Relaxed surfaces of CoMn4GeB2 (I4/mcm)

Miller indices refer to the conventional cell with roughly a = 5.5 Å, c = 10.3 Å. A slab's termination, or an adsorbate's site, needn't be the most stable one. Unless it was free, the lattice is the bulk crystal's, which may come from another functional.

A (001) slab (8 B, 4 Co, 4 Ge and 16 Mn atoms, net moment 49.2 μB), relaxed in RPBE with the first 16 atoms held:
32
Lattice="5.661 0 0 0 5.661 0 0 0 23.8218" pbc="T T F"
Ge 0 0 5.841
Ge 2.83 2.83 5.841
Mn 1.833 0.997 7.164
Mn 4.664 1.833 7.164
Mn 0.997 3.828 7.164
Mn 3.828 4.664 7.164
Co 0 0 8.591
B 3.497 0.666 8.591
B 0.666 2.164 8.591
Co 2.83 2.83 8.591
B 4.995 3.497 8.591
B 2.164 4.995 8.591
Mn 1.871 0.959 10.029
Mn 4.702 1.871 10.029
Mn 0.959 3.79 10.029
Mn 3.79 4.702 10.029
Ge 0 0 11.31
Ge 2.83 2.83 11.31
Mn 3.793 0.963 12.591
Mn 0.963 1.868 12.591
Mn 4.698 3.793 12.591
Mn 1.868 4.698 12.591
Co 0 0 14.03
B 2.171 0.659 14.034
B 5.001 2.171 14.034
Co 2.83 2.83 14.03
B 0.659 3.49 14.034
B 3.49 5.001 14.034
Mn 3.832 1.002 15.477
Mn 1.002 1.829 15.477
Mn 4.659 3.832 15.477
Mn 1.829 4.659 15.477

A (001) slab with CO2H added as an adsorbate (16 B, 1 C, 8 Co, 8 Ge, 1 H, 32 Mn and 2 O atoms, net moment 95.8 μB), relaxed in RPBE with the first 32 atoms held:
68
Lattice="5.661 5.661 0 -5.661 5.661 0 0 0 23.8218" pbc="T T F"
Ge 0 0 5.841
Ge -2.83 2.83 5.841
Ge 2.83 2.83 5.841
Ge 0 5.661 5.841
Mn -0.997 1.833 7.164
Mn 0.997 3.828 7.164
Mn -1.833 4.664 7.164
Mn 3.828 4.664 7.164
Mn -3.828 6.658 7.164
Mn 1.833 6.658 7.164
Mn -0.997 7.494 7.164
Mn 0.997 9.489 7.164
Co 0 0 8.591
B 0.666 2.164 8.591
Co -2.83 2.83 8.591
Co 2.83 2.83 8.591
B -0.666 3.497 8.591
B -3.497 4.995 8.591
B 2.164 4.995 8.591
Co 0 5.661 8.591
B -2.164 6.327 8.591
B 3.497 6.327 8.591
B 0.666 7.825 8.591
B -0.666 9.158 8.591
Mn -0.959 1.871 10.029
Mn 0.959 3.79 10.029
Mn -1.871 4.702 10.029
Mn 3.79 4.702 10.029
Mn -3.79 6.62 10.029
Mn 1.871 6.62 10.029
Mn -0.959 7.532 10.029
Mn 0.959 9.451 10.029
Ge -2.828 2.833 11.31
Ge 2.83 2.833 11.309
Ge 0.005 5.659 11.313
Ge 5.654 5.662 11.311
Mn 0.956 1.868 12.585
Mn -0.951 3.779 12.59
Mn -3.801 4.696 12.584
Mn 1.879 4.702 12.585
Mn -1.857 6.631 12.573
Mn 3.796 6.64 12.6
Mn 0.962 7.544 12.592
Mn -0.96 9.453 12.592
Co 2.827 2.829 14.015
B -2.176 5.004 13.988
B 3.496 5.002 14.026
Co 0.019 5.657 14.006
Co 5.655 5.661 14.024
B -3.494 6.326 13.983
B 2.168 6.33 14.024
B -0.666 7.826 14.041
B -0.651 2.173 14.065
Co -2.839 2.85 14.054
B 0.67 3.477 14.056
B 0.663 9.168 14.071
Mn -1.86 6.592 15.356
Mn 1.011 1.817 15.526
Mn -1.006 3.871 15.479
Mn -3.818 4.73 15.541
Mn 1.84 4.671 15.467
Mn 3.814 6.658 15.473
Mn 0.984 7.479 15.486
Mn -1.035 9.471 15.492
C -2.7 6.324 17.095
O -4.023 6.332 17.189
O -2.064 6.107 18.285
H -2.763 6.002 18.967

A (001) slab with CO2H added as an adsorbate (16 B, 1 C, 8 Co, 8 Ge, 1 H, 32 Mn and 2 O atoms, net moment 95.9 μB), relaxed in RPBE with the first 32 atoms held:
68
Lattice="5.661 5.661 0 -5.661 5.661 0 0 0 23.8218" pbc="T T F"
Ge 0 0 5.841
Ge -2.83 2.83 5.841
Ge 2.83 2.83 5.841
Ge 0 5.661 5.841
Mn -0.997 1.833 7.164
Mn 0.997 3.828 7.164
Mn -1.833 4.664 7.164
Mn 3.828 4.664 7.164
Mn -3.828 6.658 7.164
Mn 1.833 6.658 7.164
Mn -0.997 7.494 7.164
Mn 0.997 9.489 7.164
Co 0 0 8.591
B 0.666 2.164 8.591
Co -2.83 2.83 8.591
Co 2.83 2.83 8.591
B -0.666 3.497 8.591
B -3.497 4.995 8.591
B 2.164 4.995 8.591
Co 0 5.661 8.591
B -2.164 6.327 8.591
B 3.497 6.327 8.591
B 0.666 7.825 8.591
B -0.666 9.158 8.591
Mn -0.959 1.871 10.029
Mn 0.959 3.79 10.029
Mn -1.871 4.702 10.029
Mn 3.79 4.702 10.029
Mn -3.79 6.62 10.029
Mn 1.871 6.62 10.029
Mn -0.959 7.532 10.029
Mn 0.959 9.451 10.029
Ge -2.831 2.832 11.31
Ge -5.66 5.659 11.31
Ge 0.001 5.661 11.311
Ge -2.828 8.491 11.309
Mn 0.966 1.871 12.572
Mn -0.966 3.797 12.592
Mn -3.79 4.688 12.602
Mn 1.87 4.705 12.588
Mn -1.865 6.611 12.588
Mn 3.786 6.631 12.585
Mn 0.975 7.516 12.602
Mn -0.947 9.433 12.572
B -0.647 2.167 14.008
B 0.662 3.483 14.024
B 3.504 5.002 14.021
B -3.5 6.334 14.003
B -0.65 7.821 14.028
Co -2.818 8.494 14.002
B 0.677 9.149 14.043
Co -0.005 11.303 13.977
Co -2.829 2.837 14.059
B -2.179 4.992 14.068
Co -0.004 5.652 14.052
B 2.187 6.319 14.053
Mn 0.989 1.792 15.365
Mn -0.986 3.795 15.514
Mn 1.848 4.633 15.473
Mn -1.859 6.694 15.458
Mn 3.893 6.661 15.486
Mn 1.005 7.48 15.486
Mn -1.004 9.481 15.45
Mn -3.877 4.708 15.557
C -4.485 6.711 17.2
O -4.348 5.441 17.414
O 1.281 1.829 18.316
H -4.179 6.887 19.066

A (001) slab with CO2H added as an adsorbate (16 B, 1 C, 8 Co, 8 Ge, 1 H, 32 Mn and 2 O atoms, net moment 96.2 μB), relaxed in RPBE with the first 32 atoms held:
68
Lattice="5.661 5.661 0 -5.661 5.661 0 0 0 23.8218" pbc="T T F"
Ge 0 0 5.841
Ge -2.83 2.83 5.841
Ge 2.83 2.83 5.841
Ge 0 5.661 5.841
Mn -0.997 1.833 7.164
Mn 0.997 3.828 7.164
Mn -1.833 4.664 7.164
Mn 3.828 4.664 7.164
Mn -3.828 6.658 7.164
Mn 1.833 6.658 7.164
Mn -0.997 7.494 7.164
Mn 0.997 9.489 7.164
Co 0 0 8.591
B 0.666 2.164 8.591
Co -2.83 2.83 8.591
Co 2.83 2.83 8.591
B -0.666 3.497 8.591
B -3.497 4.995 8.591
B 2.164 4.995 8.591
Co 0 5.661 8.591
B -2.164 6.327 8.591
B 3.497 6.327 8.591
B 0.666 7.825 8.591
B -0.666 9.158 8.591
Mn -0.959 1.871 10.029
Mn 0.959 3.79 10.029
Mn -1.871 4.702 10.029
Mn 3.79 4.702 10.029
Mn -3.79 6.62 10.029
Mn 1.871 6.62 10.029
Mn -0.959 7.532 10.029
Mn 0.959 9.451 10.029
Ge 0 0 11.311
Ge 2.831 2.831 11.317
Ge 0.002 5.659 11.308
Ge 2.827 8.491 11.308
Mn 0.963 1.868 12.6
Mn -0.96 3.803 12.574
Mn -3.799 4.718 12.589
Mn 1.865 4.69 12.601
Mn -1.86 6.63 12.597
Mn 3.797 6.605 12.585
Mn 0.953 7.517 12.582
Mn -0.963 9.454 12.602
Co 2.817 8.496 13.913
B -0.669 2.157 14.011
B -2.15 5.003 14.024
B 2.165 6.317 14.022
Co -2.83 8.49 14.042
B 0.674 9.163 14.026
B 0.614 3.49 14.057
B 3.5 5.024 14.067
Co -5.659 5.66 14.06
Co -0.001 5.655 14.059
B -3.491 6.31 14.056
B -0.622 7.829 14.053
Mn 0.983 1.818 15.493
Mn -1.086 3.726 15.497
Mn -3.781 4.618 15.518
Mn 1.813 4.632 15.474
Mn -1.803 6.689 15.474
Mn 3.784 6.766 15.495
Mn 1.053 7.525 15.513
Mn -0.98 9.497 15.485
O -2.484 3.951 17.013
O 2.533 7.346 17.01
C -2.185 2.642 17.221
H -1.568 2.465 18.112

A (001) slab (16 B, 8 Co, 8 Ge and 32 Mn atoms, net moment 98 μB), relaxed in RPBE with the first 32 atoms held:
64
Lattice="5.661 5.661 0 -5.661 5.661 0 0 0 23.8218" pbc="T T F"
Ge 0 0 5.841
Ge -2.83 2.83 5.841
Ge 2.83 2.83 5.841
Ge 0 5.661 5.841
Mn -0.997 1.833 7.164
Mn 0.997 3.828 7.164
Mn -1.833 4.664 7.164
Mn 3.828 4.664 7.164
Mn -3.828 6.658 7.164
Mn 1.833 6.658 7.164
Mn -0.997 7.494 7.164
Mn 0.997 9.489 7.164
Co 0 0 8.591
B 0.666 2.164 8.591
Co -2.83 2.83 8.591
Co 2.83 2.83 8.591
B -0.666 3.497 8.591
B -3.497 4.995 8.591
B 2.164 4.995 8.591
Co 0 5.661 8.591
B -2.164 6.327 8.591
B 3.497 6.327 8.591
B 0.666 7.825 8.591
B -0.666 9.158 8.591
Mn -0.959 1.871 10.029
Mn 0.959 3.79 10.029
Mn -1.871 4.702 10.029
Mn 3.79 4.702 10.029
Mn -3.79 6.62 10.029
Mn 1.871 6.62 10.029
Mn -0.959 7.532 10.029
Mn 0.959 9.451 10.029
Ge 0 0 11.309
Ge 2.83 2.83 11.31
Ge 0 5.661 11.309
Ge 2.829 8.491 11.311
Mn 0.963 1.866 12.588
Mn -0.964 3.794 12.588
Mn -3.795 4.7 12.591
Mn 1.866 4.697 12.59
Mn -1.869 6.623 12.59
Mn 3.792 6.621 12.589
Mn 0.961 7.527 12.59
Mn -0.965 9.456 12.589
B -0.661 2.17 14.026
Co 2.829 2.83 14.027
B 0.658 3.489 14.029
B -2.172 5 14.035
B 3.489 5.002 14.038
Co -0.002 5.66 14.03
Co 5.659 5.661 14.03
B -3.492 6.321 14.036
B 2.169 6.321 14.035
B -0.662 7.831 14.03
Co 2.827 8.491 14.026
B 0.659 9.151 14.029
Mn 0.996 1.832 15.474
Mn -1.002 3.824 15.474
Mn -3.835 4.656 15.476
Mn 1.825 4.656 15.473
Mn -1.829 6.664 15.474
Mn 3.833 6.67 15.476
Mn 0.999 7.492 15.476
Mn -1 9.489 15.472
